Relaxed structures from a DFT study of Bi on Zn's site in ZnO (P63mc)

They can include metastable forms and reference structures, such as a clean host or a free molecule. Learned potentials proposed many of the starting structures, and made any amorphous part.

A periodic cell (BiO150Zn149, charge +3), relaxed in HSE06:
300
Lattice="16.2469 0 0 -8.1234 14.0702 0 0 0 15.663" pbc="T T T"
Zn 1.624 4.722 -0.001
Zn -1.598 10.303 -0.001
Zn 4.846 10.303 -0.001
Zn -0.136 2.006 0.075
Zn 3.385 2.006 0.075
Zn -4.831 10.136 0.075
Zn 8.079 10.136 0.075
Zn -3.07 13.186 0.075
Zn 6.319 13.186 0.075
O -6.499 13.133 1.815
O -0.009 1.875 2.015
O 3.257 1.875 2.015
O 6.495 1.875 1.971
O 9.748 1.876 1.966
O 13.001 1.875 1.971
O -1.626 4.688 1.972
O 1.624 4.684 1.979
O 4.874 4.688 1.972
O 8.123 4.691 1.966
O 11.373 4.691 1.966
O -3.252 7.505 1.972
O -0.002 7.503 1.97
O 3.251 7.503 1.97
O 6.501 7.505 1.972
O 9.748 7.509 1.971
O -4.88 10.312 2.015
O -1.631 10.322 1.978
O 1.624 10.321 1.97
O 4.879 10.322 1.978
O 8.129 10.312 2.015
O -3.247 13.141 2.015
O -0.003 13.134 1.972
O 3.251 13.134 1.971
O 6.496 13.141 2.015
Zn 8.131 0.942 2.605
Zn 11.364 0.942 2.605
Zn -0.007 3.791 2.635
Zn 3.255 3.791 2.635
Zn 6.505 3.758 2.605
Zn 9.748 3.753 2.597
Zn 12.99 3.758 2.605
Zn -1.623 6.568 2.605
Zn 1.624 6.575 2.602
Zn 4.871 6.568 2.605
Zn 8.122 6.558 2.605
Zn 11.373 6.558 2.605
Zn -3.22 9.356 2.635
Zn 0.007 9.376 2.602
Zn 3.241 9.376 2.602
Zn 6.468 9.356 2.635
Zn -1.589 12.181 2.635
Zn 1.624 12.192 2.605
Zn 4.838 12.181 2.635
Zn 1.624 1.027 2.661
Zn 4.903 0.955 2.658
Zn 14.592 0.955 2.658
Zn 9.748 9.347 2.658
Zn -4.798 12.151 2.661
Zn 8.047 12.151 2.661
O 1.624 0.916 4.608
O 4.874 0.939 4.62
O 8.121 0.938 4.583
O 11.374 0.938 4.583
O 14.622 0.939 4.62
O 0.003 3.751 4.604
O 3.246 3.751 4.604
O 6.497 3.752 4.583
O 9.748 3.753 4.578
O 12.999 3.752 4.583
O -1.626 6.566 4.584
O 1.624 6.566 4.582
O 4.874 6.566 4.584
O 8.123 6.568 4.583
O 11.372 6.568 4.583
O -3.25 9.384 4.603
O -0.001 9.381 4.582
O 3.25 9.381 4.582
O 6.498 9.384 4.603
O 9.748 9.381 4.62
O -4.894 12.206 4.608
O -1.628 12.193 4.603
O 1.624 12.195 4.584
O 4.877 12.193 4.603
O 8.142 12.206 4.608
Zn -0.011 1.888 5.235
Zn 3.26 1.888 5.235
Zn 6.515 1.886 5.226
Zn 9.748 1.88 5.209
Zn 12.98 1.886 5.226
Zn -1.633 4.696 5.219
Zn 1.624 4.704 5.228
Zn 4.882 4.696 5.219
Zn 8.126 4.689 5.209
Zn 11.37 4.689 5.209
Zn -3.249 7.495 5.219
Zn 0 7.505 5.21
Zn 3.248 7.505 5.21
Zn 6.498 7.495 5.219
Zn 9.748 7.485 5.226
Zn -4.87 10.303 5.235
Zn -1.614 10.312 5.228
Zn 1.624 10.318 5.21
Zn 4.862 10.312 5.228
Zn 8.118 10.303 5.235
Zn -3.234 13.136 5.235
Zn 0.008 13.137 5.219
Zn 3.24 13.137 5.219
Zn 6.483 13.136 5.235
Zn -6.499 13.133 5.297
O -0.006 1.882 7.217
O 3.254 1.882 7.217
O 6.503 1.879 7.205
O 9.748 1.878 7.192
O 12.993 1.879 7.205
O -1.63 4.691 7.199
O 1.624 4.691 7.207
O 4.878 4.691 7.199
O 8.124 4.69 7.192
O 11.371 4.69 7.192
O -3.252 7.5 7.199
O -0.001 7.504 7.192
O 3.249 7.504 7.192
O 6.5 7.5 7.199
O 9.748 7.499 7.205
O -4.872 10.311 7.217
O -1.625 10.318 7.207
O 1.624 10.319 7.192
O 4.873 10.318 7.207
O 8.121 10.311 7.217
O -3.242 13.135 7.217
O 0.002 13.136 7.199
O 3.246 13.136 7.199
O 6.491 13.135 7.217
O -6.499 13.133 7.311
Zn 4.891 0.948 7.826
Zn 8.131 0.942 7.822
Zn 11.364 0.942 7.822
Zn 14.605 0.948 7.826
Zn 1.624 1 7.813
Zn -0.007 3.775 7.826
Zn 3.256 3.775 7.826
Zn 6.505 3.758 7.822
Zn 9.748 3.753 7.816
Zn 12.99 3.758 7.822
Zn -1.622 6.569 7.817
Zn 1.624 6.575 7.819
Zn 4.87 6.569 7.817
Zn 8.122 6.558 7.822
Zn 11.374 6.558 7.822
Zn -3.234 9.363 7.826
Zn 0.007 9.376 7.819
Zn 3.242 9.376 7.819
Zn 6.482 9.363 7.826
Zn 9.748 9.361 7.826
Zn -4.821 12.164 7.813
Zn -1.602 12.189 7.826
Zn 1.624 12.191 7.817
Zn 4.851 12.189 7.826
Zn 8.07 12.164 7.813
O 4.877 0.941 9.817
O 8.124 0.939 9.808
O 11.371 0.939 9.808
O 14.618 0.941 9.817
O -0.001 3.759 9.814
O 3.249 3.759 9.814
O 6.499 3.753 9.808
O 9.748 3.753 9.802
O 12.997 3.753 9.808
O -1.622 6.568 9.803
O 1.624 6.569 9.804
O 4.87 6.568 9.803
O 8.122 6.566 9.808
O 11.373 6.566 9.808
O -3.245 9.377 9.814
O 0.001 9.38 9.804
O 3.247 9.38 9.804
O 6.493 9.377 9.814
O 9.748 9.377 9.817
O -1.62 12.192 9.814
O 1.624 12.191 9.803
O 4.868 12.192 9.814
O 1.624 0.958 9.855
O -4.858 12.185 9.855
O 8.107 12.185 9.855
Zn -6.499 13.133 9.994
Zn -0.036 1.905 10.423
Zn 3.285 1.905 10.423
Zn 6.516 1.887 10.429
Zn 9.748 1.881 10.424
Zn 12.979 1.887 10.429
Zn -1.635 4.701 10.422
Zn 1.624 4.705 10.425
Zn 4.883 4.701 10.422
Zn 8.127 4.688 10.424
Zn 11.368 4.688 10.424
Zn -3.246 7.491 10.422
Zn 0.002 7.506 10.423
Zn 3.247 7.506 10.423
Zn 6.494 7.491 10.422
Zn 9.748 7.484 10.429
Zn -4.867 10.273 10.423
Zn -1.613 10.312 10.425
Zn 1.624 10.316 10.423
Zn 4.861 10.312 10.425
Zn 8.116 10.273 10.423
Zn -3.207 13.149 10.423
Zn 0.013 13.136 10.422
Zn 3.236 13.136 10.422
Zn 6.456 13.149 10.423
O -0.016 1.879 12.43
O 3.265 1.879 12.43
O 6.501 1.878 12.422
O 9.748 1.88 12.413
O 12.995 1.878 12.422
O -1.633 4.692 12.411
O 1.624 4.686 12.417
O 4.881 4.692 12.411
O 8.126 4.689 12.413
O 11.37 4.689 12.413
O -3.253 7.497 12.411
O -0.001 7.504 12.41
O 3.249 7.504 12.41
O 6.501 7.497 12.411
O 9.748 7.502 12.422
O -4.88 10.304 12.43
O -1.629 10.321 12.417
O 1.624 10.319 12.41
O 4.877 10.321 12.417
O 8.128 10.304 12.43
O -3.24 13.145 12.43
O 0.004 13.139 12.411
O 3.244 13.139 12.411
O 6.488 13.145 12.43
Zn 8.134 0.942 13.033
Zn 11.361 0.942 13.033
Zn 4.903 0.955 13.05
Zn 14.592 0.955 13.05
Zn 1.624 1.075 12.965
Zn -0.013 3.793 13.032
Zn 3.261 3.793 13.032
Zn 6.507 3.76 13.033
Zn 9.748 3.753 13.034
Zn 12.989 3.76 13.033
Zn -1.621 6.569 13.027
Zn 1.624 6.576 13.032
Zn 4.869 6.569 13.027
Zn 8.12 6.555 13.033
Zn 11.375 6.555 13.033
Zn 6.47 9.35 13.032
Zn 9.748 9.347 13.05
Zn -3.221 9.35 13.032
Zn 0.007 9.376 13.031
Zn 3.241 9.376 13.032
Zn -4.757 12.127 12.965
Zn 8.005 12.127 12.965
Zn -1.584 12.185 13.032
Zn 1.624 12.19 13.027
Zn 4.833 12.185 13.032
O -6.499 13.133 13.207
O 4.859 0.93 15.046
O 8.121 0.933 15.023
O 11.374 0.933 15.023
O 14.637 0.93 15.046
O -0.002 3.781 15.022
O 3.25 3.781 15.022
O 6.493 3.754 15.023
O 9.748 3.753 15.022
O 13.003 3.754 15.023
O -1.616 6.572 15.014
O 1.624 6.572 15.018
O 4.865 6.572 15.014
O 8.119 6.571 15.023
O 11.376 6.571 15.023
O -3.226 9.365 15.022
O 0.004 9.378 15.018
O 3.244 9.378 15.018
O 6.474 9.365 15.022
O 9.748 9.398 15.046
O -1.6 12.182 15.022
O 1.624 12.184 15.014
O 4.848 12.182 15.022
O 1.624 1.064 15.117
O -4.766 12.132 15.117
O 8.015 12.132 15.117
Bi -6.499 13.133 15.402
Zn 9.748 1.881 15.647
Zn 8.127 4.688 15.647
Zn 11.368 4.688 15.647
Zn 0.006 7.508 15.649
Zn 3.243 7.508 15.649
Zn 1.624 10.312 15.649
Zn 6.534 1.897 15.656
Zn 12.961 1.897 15.657
Zn -1.644 4.72 15.654
Zn 4.892 4.72 15.654
Zn -3.234 7.474 15.654
Zn 6.482 7.474 15.654
Zn 9.748 7.463 15.657
Zn 0.034 13.134 15.654
Zn 3.214 13.134 15.654

A periodic cell (BiO150Zn149, charge +2, net moment 1 μB), relaxed in HSE06:
300
Lattice="16.2469 0 0 -8.1234 14.0702 0 0 0 15.663" pbc="T T T"
Zn -0.098 1.984 0.025
Zn 3.347 1.984 0.025
Zn -4.83 10.18 0.026
Zn 8.078 10.18 0.026
Zn -3.108 13.164 0.025
Zn 6.356 13.164 0.026
O 0.003 1.869 1.984
O 3.245 1.869 1.984
O 6.49 1.872 1.975
O 9.748 1.877 1.971
O 13.005 1.872 1.975
O -1.626 4.688 1.975
O 1.624 4.683 1.98
O 4.874 4.688 1.975
O 8.123 4.691 1.971
O 11.372 4.691 1.971
O -3.253 7.506 1.975
O -0.002 7.504 1.974
O 3.25 7.504 1.974
O 6.501 7.506 1.975
O 9.748 7.514 1.975
O -4.88 10.326 1.984
O -1.632 10.323 1.98
O 1.624 10.321 1.974
O 4.88 10.323 1.98
O 8.128 10.326 1.984
O -3.259 13.133 1.984
O -0.003 13.135 1.975
O 3.251 13.135 1.975
O 6.507 13.133 1.984
O -6.499 13.133 2.058
Zn 4.886 0.946 2.639
Zn 8.127 0.942 2.604
Zn 11.368 0.942 2.604
Zn 14.609 0.946 2.639
Zn -0.007 3.775 2.623
Zn 3.255 3.775 2.623
Zn 6.504 3.754 2.604
Zn 9.748 3.753 2.601
Zn 12.992 3.754 2.604
Zn -1.624 6.567 2.605
Zn 1.624 6.571 2.602
Zn 4.872 6.567 2.605
Zn 8.124 6.561 2.604
Zn 11.371 6.561 2.604
Zn -3.234 9.364 2.623
Zn 0.004 9.378 2.602
Zn 3.245 9.378 2.602
Zn 6.482 9.364 2.623
Zn 9.748 9.366 2.639
Zn -1.603 12.189 2.623
Zn 1.624 12.193 2.605
Zn 4.851 12.189 2.623
Zn 1.624 1.041 2.705
Zn -4.786 12.144 2.705
Zn 8.034 12.143 2.705
O 1.624 0.936 4.64
O 4.867 0.935 4.61
O 8.121 0.938 4.584
O 11.374 0.938 4.584
O 14.628 0.935 4.61
O 0 3.744 4.597
O 3.248 3.744 4.597
O 6.497 3.751 4.585
O 9.748 3.753 4.582
O 12.998 3.751 4.585
O -1.626 6.566 4.585
O 1.624 6.564 4.583
O 4.874 6.566 4.585
O 8.124 6.569 4.585
O 11.371 6.569 4.585
O -3.257 9.386 4.597
O -0.003 9.382 4.583
O 3.251 9.382 4.583
O 6.505 9.386 4.597
O 9.748 9.388 4.61
O -4.877 12.196 4.64
O -1.633 12.198 4.597
O 1.624 12.196 4.585
O 4.881 12.198 4.597
O 8.125 12.196 4.64
Zn 6.506 1.881 5.22
Zn 9.748 1.878 5.211
Zn 12.989 1.881 5.22
Zn -1.63 4.693 5.216
Zn 1.624 4.696 5.22
Zn 4.878 4.693 5.216
Zn 8.124 4.69 5.211
Zn 11.371 4.69 5.211
Zn -3.25 7.499 5.216
Zn 0 7.505 5.21
Zn 3.248 7.505 5.21
Zn 6.498 7.499 5.216
Zn 9.748 7.495 5.22
Zn -1.621 10.316 5.22
Zn 1.624 10.318 5.21
Zn 4.869 10.316 5.22
Zn 0.004 13.136 5.216
Zn 3.244 13.136 5.216
Zn -0.012 1.886 5.261
Zn 3.261 1.886 5.261
Zn -4.872 10.304 5.261
Zn 8.121 10.304 5.261
Zn -6.499 13.133 5.282
Zn -3.236 13.138 5.261
Zn 6.484 13.138 5.261
O 0.003 1.875 7.237
O 3.245 1.875 7.237
O 6.499 1.877 7.2
O 9.748 1.877 7.193
O 12.996 1.877 7.201
O -1.627 4.69 7.197
O 1.624 4.692 7.2
O 4.875 4.69 7.197
O 8.123 4.69 7.193
O 11.372 4.69 7.193
O -3.251 7.504 7.197
O -0.001 7.504 7.192
O 3.249 7.504 7.192
O 6.5 7.504 7.197
O 9.748 7.503 7.201
O -4.875 10.323 7.237
O -1.624 10.318 7.201
O 1.624 10.319 7.192
O 4.873 10.318 7.201
O 8.123 10.323 7.237
O -3.254 13.13 7.237
O -0.001 13.134 7.197
O 3.249 13.134 7.197
O 6.502 13.13 7.237
O -6.499 13.133 7.259
Zn 4.886 0.946 7.836
Zn 8.127 0.94 7.822
Zn 11.368 0.94 7.822
Zn 14.609 0.946 7.836
Zn -0.002 3.767 7.828
Zn 3.25 3.767 7.828
Zn 6.502 3.756 7.822
Zn 9.748 3.753 7.818
Zn 12.993 3.756 7.822
Zn -1.624 6.568 7.817
Zn 1.624 6.572 7.818
Zn 4.872 6.568 7.817
Zn 8.122 6.562 7.822
Zn 11.373 6.562 7.822
Zn -3.238 9.372 7.828
Zn 0.004 9.378 7.818
Zn 3.244 9.378 7.818
Zn 6.487 9.372 7.828
Zn 9.748 9.367 7.836
Zn -1.612 12.189 7.828
Zn 1.624 12.193 7.817
Zn 4.86 12.189 7.828
Zn 1.624 0.944 7.871
Zn -4.87 12.192 7.871
Zn 8.118 12.192 7.871
O 4.883 0.944 9.822
O 8.125 0.939 9.807
O 11.37 0.939 9.807
O 14.612 0.944 9.822
O -0.001 3.763 9.813
O 3.249 3.763 9.813
O 6.5 3.754 9.807
O 9.748 3.753 9.804
O 12.995 3.754 9.807
O -1.623 6.568 9.802
O 1.624 6.57 9.803
O 4.871 6.568 9.802
O 8.122 6.565 9.807
O 11.373 6.565 9.807
O -3.242 9.375 9.813
O 0.002 9.379 9.803
O 3.246 9.379 9.803
O 6.49 9.375 9.813
O 9.748 9.369 9.822
O -1.616 12.19 9.813
O 1.624 12.192 9.802
O 4.864 12.19 9.813
O 1.624 0.937 9.875
O -4.876 12.196 9.875
O 8.124 12.196 9.875
Zn -0.025 1.899 10.418
Zn 3.273 1.899 10.418
Zn 6.514 1.886 10.434
Zn 9.748 1.88 10.427
Zn 12.981 1.886 10.434
Zn -1.633 4.698 10.425
Zn 1.624 4.703 10.427
Zn 4.882 4.698 10.425
Zn 8.126 4.689 10.427
Zn 11.369 4.689 10.427
Zn -3.247 7.494 10.425
Zn 0.001 7.505 10.424
Zn 3.248 7.505 10.424
Zn 6.496 7.494 10.425
Zn 9.748 7.486 10.434
Zn -4.868 10.287 10.418
Zn -1.614 10.313 10.427
Zn 1.624 10.317 10.424
Zn 4.863 10.313 10.427
Zn 8.116 10.287 10.418
Zn -3.219 13.143 10.418
Zn 0.01 13.136 10.425
Zn 3.238 13.136 10.425
Zn 6.467 13.143 10.418
Zn -6.499 13.133 10.458
O -0.024 1.894 12.421
O 3.272 1.894 12.421
O 6.506 1.881 12.424
O 9.748 1.879 12.416
O 12.989 1.881 12.424
O -1.634 4.695 12.413
O 1.624 4.694 12.417
O 4.882 4.695 12.413
O 8.125 4.689 12.416
O 11.37 4.689 12.416
O -3.251 7.495 12.413
O -0.001 7.505 12.411
O 3.249 7.505 12.412
O 6.499 7.495 12.413
O 9.748 7.496 12.424
O -4.871 10.289 12.421
O -1.622 10.317 12.417
O 1.624 10.319 12.411
O 4.871 10.317 12.417
O 8.12 10.289 12.421
O -3.223 13.145 12.421
O 0.007 13.138 12.413
O 3.241 13.138 12.413
O 6.471 13.145 12.421
O -6.499 13.133 12.549
Zn 1.624 1.015 12.903
Zn -4.808 12.157 12.903
Zn 8.057 12.157 12.903
Zn 8.132 0.94 13.037
Zn 11.363 0.94 13.037
Zn 4.895 0.951 13.036
Zn 14.6 0.951 13.036
Zn -0.009 3.785 13.029
Zn 3.257 3.785 13.029
Zn 6.504 3.76 13.037
Zn 9.748 3.753 13.036
Zn 12.991 3.76 13.037
Zn -1.621 6.569 13.032
Zn 1.624 6.576 13.035
Zn 4.869 6.569 13.032
Zn 8.12 6.558 13.037
Zn 11.375 6.558 13.037
Zn -3.226 9.357 13.029
Zn 0.007 9.376 13.035
Zn 3.241 9.376 13.035
Zn 6.474 9.357 13.029
Zn 9.748 9.356 13.036
Zn -1.593 12.186 13.029
Zn 1.624 12.19 13.032
Zn 4.841 12.186 13.029
O 4.864 0.933 15.038
O 8.122 0.936 15.028
O 11.373 0.936 15.028
O 14.631 0.933 15.038
O 1.624 1.076 14.996
O -0.004 3.789 15.021
O 3.253 3.789 15.021
O 6.495 3.754 15.028
O 9.748 3.753 15.025
O 13 3.754 15.028
O -1.618 6.571 15.02
O 1.624 6.575 15.022
O 4.866 6.571 15.02
O 8.121 6.569 15.028
O 11.375 6.569 15.028
O -3.22 9.359 15.021
O 0.006 9.377 15.022
O 3.242 9.377 15.022
O 6.468 9.359 15.021
O 9.748 9.392 15.038
O -4.756 12.126 14.996
O 8.004 12.126 14.996
O -1.592 12.18 15.021
O 1.624 12.186 15.02
O 4.84 12.18 15.021
Bi -6.499 13.133 15.605
Zn 6.522 1.89 15.656
Zn 9.748 1.881 15.65
Zn 12.973 1.891 15.656
Zn -1.642 4.715 15.656
Zn 1.624 4.719 15.66
Zn 4.891 4.715 15.656
Zn 8.127 4.688 15.65
Zn 11.368 4.688 15.65
Zn -3.237 7.478 15.656
Zn 0.004 7.507 15.652
Zn 3.245 7.507 15.652
Zn 6.485 7.478 15.656
Zn 9.748 7.477 15.656
Zn -1.6 10.304 15.66
Zn 1.624 10.314 15.652
Zn 4.849 10.304 15.66
Zn 0.029 13.135 15.656
Zn 3.219 13.135 15.656

A periodic cell (BiO150Zn149, charge +1), relaxed in HSE06:
300
Lattice="16.2469 0 0 -8.1234 14.0702 0 0 0 15.663" pbc="T T T"
Zn -0.004 1.863 0.006
Zn 3.253 1.863 0.006
Zn -1.628 4.689 0.013
Zn 4.876 4.689 0.013
Zn -3.263 7.507 0.006
Zn 6.512 7.507 0.006
Zn -1.635 10.328 0.006
Zn 1.624 10.322 0.013
Zn 4.883 10.328 0.006
Zn 1.624 4.618 0.099
Zn -0.064 7.541 0.099
Zn 3.312 7.541 0.099
O -0.001 1.879 1.986
O 3.25 1.879 1.986
O 6.499 1.877 1.978
O 9.748 1.876 1.978
O 12.997 1.877 1.978
O -1.622 4.692 1.993
O 1.624 4.678 2.049
O 4.87 4.692 1.993
O 8.123 4.69 1.978
O 11.373 4.69 1.978
O -3.248 7.502 1.986
O -0.012 7.511 2.049
O 3.26 7.511 2.049
O 6.496 7.502 1.986
O 9.748 7.505 1.979
O -4.873 10.318 1.975
O -1.622 10.318 1.986
O 1.624 10.314 1.993
O 4.87 10.318 1.986
O 8.122 10.318 1.975
O -6.499 13.134 1.975
O -3.25 13.132 1.979
O 0 13.132 1.978
O 3.248 13.132 1.978
O 6.499 13.132 1.979
Zn 1.624 0.935 2.607
Zn 4.878 0.936 2.606
Zn 8.124 0.939 2.604
Zn 11.371 0.939 2.604
Zn 14.618 0.936 2.606
Zn -0.015 3.741 2.646
Zn 3.263 3.741 2.646
Zn 6.504 3.749 2.607
Zn 12.991 3.749 2.607
Zn 9.748 3.751 2.604
Zn -1.642 6.56 2.646
Zn 1.624 6.566 2.645
Zn 4.891 6.56 2.646
Zn 8.127 6.564 2.606
Zn 11.368 6.564 2.606
Zn -3.253 9.382 2.607
Zn -0.003 9.399 2.646
Zn 3.252 9.399 2.646
Zn 6.501 9.382 2.607
Zn 9.748 9.382 2.602
Zn -4.876 12.194 2.602
Zn -1.625 12.199 2.606
Zn 1.624 12.201 2.607
Zn 4.874 12.199 2.606
Zn 8.124 12.194 2.602
O 1.624 0.936 4.589
O 4.876 0.938 4.589
O 8.124 0.939 4.588
O 11.372 0.939 4.588
O 14.619 0.938 4.589
O -0.001 3.75 4.623
O 3.25 3.75 4.623
O 6.502 3.75 4.589
O 9.748 3.751 4.588
O 12.994 3.75 4.589
O -1.627 6.567 4.623
O 1.624 6.566 4.631
O 4.875 6.567 4.624
O 8.124 6.564 4.589
O 11.371 6.564 4.589
O -3.252 9.382 4.589
O -0.002 9.382 4.624
O 3.25 9.382 4.624
O 6.5 9.382 4.589
O 9.748 9.38 4.585
O -4.875 12.194 4.585
O -1.624 12.196 4.589
O 1.624 12.198 4.589
O 4.872 12.196 4.589
O 8.123 12.194 4.585
Zn -0.001 1.863 5.218
Zn 3.25 1.863 5.218
Zn 6.501 1.874 5.214
Zn 9.748 1.876 5.213
Zn 12.994 1.874 5.214
Zn -1.637 4.684 5.224
Zn 1.624 4.688 5.244
Zn 4.885 4.684 5.224
Zn 8.126 4.689 5.214
Zn 11.369 4.689 5.214
Zn -3.262 7.51 5.218
Zn -0.002 7.505 5.244
Zn 3.251 7.505 5.244
Zn 6.51 7.51 5.218
Zn 9.748 7.506 5.21
Zn -4.878 10.32 5.211
Zn -1.636 10.326 5.218
Zn 1.624 10.332 5.224
Zn 4.884 10.326 5.218
Zn 8.126 10.32 5.211
Zn -6.499 13.128 5.211
Zn -3.251 13.132 5.21
Zn -0.001 13.136 5.214
Zn 3.249 13.136 5.214
Zn 6.499 13.132 5.21
O -0.001 1.865 7.201
O 3.249 1.865 7.201
O 6.5 1.875 7.199
O 9.748 1.876 7.199
O 12.995 1.875 7.199
O -1.636 4.684 7.206
O 1.624 4.692 7.242
O 4.885 4.684 7.206
O 8.125 4.689 7.199
O 11.37 4.689 7.199
O -3.26 7.509 7.201
O 0.001 7.503 7.242
O 3.247 7.503 7.242
O 6.508 7.509 7.201
O 9.748 7.506 7.195
O -4.877 10.32 7.196
O -1.635 10.325 7.201
O 1.624 10.331 7.206
O 4.883 10.325 7.201
O 8.126 10.32 7.196
O -6.499 13.129 7.196
O -3.252 13.131 7.195
O 0 13.135 7.199
O 3.249 13.135 7.199
O 6.5 13.131 7.195
Zn 1.624 0.929 7.822
Zn 4.88 0.933 7.82
Zn 8.125 0.939 7.823
Zn 11.37 0.939 7.823
Zn 14.616 0.933 7.82
Zn -0.018 3.736 7.806
Zn 3.267 3.736 7.806
Zn 6.51 3.746 7.829
Zn 12.985 3.746 7.829
Zn 9.748 3.75 7.823
Zn -1.648 6.559 7.806
Zn 4.896 6.559 7.806
Zn 8.131 6.564 7.82
Zn 11.365 6.564 7.82
Zn -3.258 9.385 7.822
Zn -0.005 9.404 7.806
Zn 3.254 9.404 7.806
Zn 6.506 9.385 7.822
Zn 9.748 9.381 7.819
Zn -4.875 12.194 7.819
Zn -1.627 12.202 7.82
Zn 1.624 12.208 7.829
Zn 4.875 12.202 7.82
Zn 8.123 12.194 7.819
Zn 1.624 6.566 7.852
O 1.624 0.935 9.809
O 4.882 0.934 9.805
O 8.125 0.939 9.81
O 11.37 0.939 9.81
O 14.613 0.934 9.805
O -0.027 3.733 9.797
O 3.275 3.733 9.797
O 6.506 3.748 9.817
O 12.99 3.748 9.817
O 9.748 3.75 9.81
O -1.655 6.553 9.797
O 4.903 6.553 9.797
O 8.131 6.561 9.805
O 11.364 6.561 9.805
O -3.253 9.382 9.809
O -0.004 9.412 9.797
O 3.252 9.412 9.797
O 6.501 9.382 9.809
O 9.748 9.38 9.805
O -4.875 12.194 9.805
O -1.625 12.204 9.805
O 1.624 12.203 9.817
O 4.873 12.204 9.805
O 8.123 12.194 9.805
O 1.624 6.566 9.896
Zn 1.624 4.618 10.331
Zn -0.063 7.54 10.331
Zn 3.311 7.54 10.331
Zn -0.008 1.853 10.425
Zn 3.256 1.853 10.425
Zn 6.502 1.871 10.433
Zn 9.748 1.876 10.431
Zn 12.993 1.871 10.433
Zn -1.638 4.683 10.43
Zn 4.886 4.683 10.43
Zn 8.129 4.69 10.433
Zn 11.366 4.69 10.433
Zn -3.273 7.509 10.425
Zn 6.522 7.509 10.425
Zn 9.748 7.508 10.429
Zn -4.88 10.321 10.431
Zn -1.641 10.336 10.425
Zn 1.624 10.333 10.43
Zn 4.89 10.336 10.425
Zn 8.128 10.321 10.431
Zn -6.499 13.126 10.431
Zn -3.253 13.131 10.429
Zn -0.003 13.138 10.433
Zn 3.251 13.138 10.433
Zn 6.501 13.131 10.429
O 1.624 4.483 12.35
O -0.18 7.608 12.35
O 3.428 7.608 12.35
O -0.014 1.827 12.414
O 3.262 1.827 12.414
O 6.499 1.876 12.423
O 9.748 1.876 12.419
O 12.996 1.876 12.423
O -1.617 4.695 12.429
O 4.865 4.695 12.429
O 8.123 4.689 12.423
O 11.372 4.689 12.423
O -3.299 7.517 12.414
O 6.547 7.517 12.414
O 9.748 7.511 12.415
O -4.883 10.323 12.416
O 1.624 10.308 12.429
O 8.131 10.323 12.416
O -1.661 10.354 12.414
O 4.909 10.355 12.414
O -6.499 13.123 12.416
O -3.256 13.129 12.415
O 0 13.133 12.423
O 3.248 13.133 12.423
O 6.504 13.129 12.415
Zn 1.624 0.917 13.046
Zn 8.127 0.941 13.045
Zn 11.368 0.941 13.045
Zn 6.51 3.746 13.047
Zn 9.748 3.747 13.045
Zn 12.986 3.746 13.047
Bi 1.624 6.567 13.031
Zn -3.269 9.391 13.046
Zn 6.517 9.391 13.046
Zn 9.748 9.383 13.044
Zn -4.877 12.193 13.044
Zn 1.624 12.208 13.047
Zn 8.125 12.193 13.044
Zn 4.892 0.917 13.051
Zn 14.603 0.917 13.051
Zn -0.061 3.659 13.06
Zn 3.309 3.659 13.06
Zn -1.737 6.561 13.06
Zn 4.985 6.56 13.06
Zn 8.151 6.561 13.051
Zn 11.345 6.561 13.051
Zn -0.051 9.48 13.06
Zn 3.3 9.48 13.06
Zn -1.634 12.221 13.051
Zn 4.883 12.221 13.051
O 1.624 0.943 15.032
O 4.876 0.939 15.035
O 8.124 0.939 15.03
O 11.372 0.939 15.03
O 14.619 0.939 15.035
O 0.007 3.757 15.036
O 3.242 3.757 15.036
O 6.491 3.756 15.032
O 9.748 3.751 15.03
O 13.004 3.756 15.032
O -1.618 6.57 15.036
O 4.866 6.57 15.036
O 8.123 6.564 15.035
O 11.372 6.564 15.035
O -3.246 9.378 15.032
O 0 9.372 15.036
O 3.248 9.372 15.036
O 6.494 9.378 15.032
O 9.748 9.379 15.03
O -4.873 12.195 15.03
O -1.623 12.196 15.035
O 1.624 12.186 15.032
O 4.871 12.196 15.035
O 8.122 12.195 15.03
O 1.624 6.567 15.243
Zn 6.502 1.877 15.659
Zn 9.748 1.876 15.658
Zn 12.993 1.877 15.659
Zn 8.125 4.687 15.658
Zn 11.371 4.687 15.658
Zn 9.748 7.506 15.661
Zn -4.877 10.32 15.655
Zn 8.125 10.32 15.655
Zn -6.499 13.13 15.655
Zn -3.251 13.132 15.661
Zn 0.002 13.136 15.659
Zn 3.247 13.136 15.659
Zn 6.5 13.132 15.661
